Relaxed surfaces of SbAlO3 (R-3)

Miller indices refer to the conventional cell with roughly a = 4.9 Å, c = 20.1 Å. A slab's termination, or an adsorbate's site, needn't be the most stable one. Unless it was free, the lattice is the bulk crystal's, which may come from another functional.

A (0001) slab (4 Al, 12 O and 4 Sb atoms), relaxed in r2SCAN+rVV10:
20
Lattice="4.9173 0 0 -2.4587 4.2585 0 0 0 25.0606" pbc="T T F"
Sb 0 0 7.205
O 1.73 0 8.16
O -0.865 1.499 8.16
O 1.593 2.76 8.16
Al 2.459 1.42 9.19
Al 0 2.839 9.191
O 3.185 0.001 10.221
O 0.867 1.5 10.221
O 3.324 2.757 10.221
Sb 0 0 11.174
Sb 0 2.839 13.887
O 1.593 0.082 14.84
O 4.05 1.339 14.84
O 1.733 2.838 14.84
Al 0 0 15.87
Al 2.459 1.42 15.871
O 3.324 0.079 16.9
O 0.865 1.34 16.9
O 3.187 2.839 16.9
Sb 0 2.839 17.855

A (0001) slab (6 Al, 18 O and 6 Sb atoms), relaxed in r2SCAN+rVV10 with the first 10 atoms held:
30
Lattice="4.9173 0 0 -2.4587 4.2585 0 0 0 31.8238" pbc="T T F"
Sb 0 2.839 13.903
O 1.588 0.091 14.868
O 4.045 1.33 14.868
O 1.744 2.838 14.868
Al 0 0 15.911
Al 2.459 1.42 15.912
O 3.331 0.09 16.956
O 0.871 1.329 16.956
O 3.174 2.84 16.956
Sb 0 2.839 17.921
Sb 0 0 7.205
O 1.73 0 8.16
O -0.865 1.499 8.16
O 1.593 2.76 8.16
Al 2.459 1.42 9.19
Al 0 2.839 9.191
O 3.185 0.001 10.221
O 0.867 1.5 10.221
O 3.324 2.757 10.221
Sb 0 0 11.174
Sb 2.459 1.42 20.65
O -0.726 1.418 21.603
O 1.593 2.921 21.603
O -0.867 4.178 21.603
Al 0 0 22.634
Al 0 2.839 22.633
O 0.728 1.42 23.663
O -1.593 2.918 23.663
O 0.865 4.179 23.663
Sb 2.459 1.42 24.619
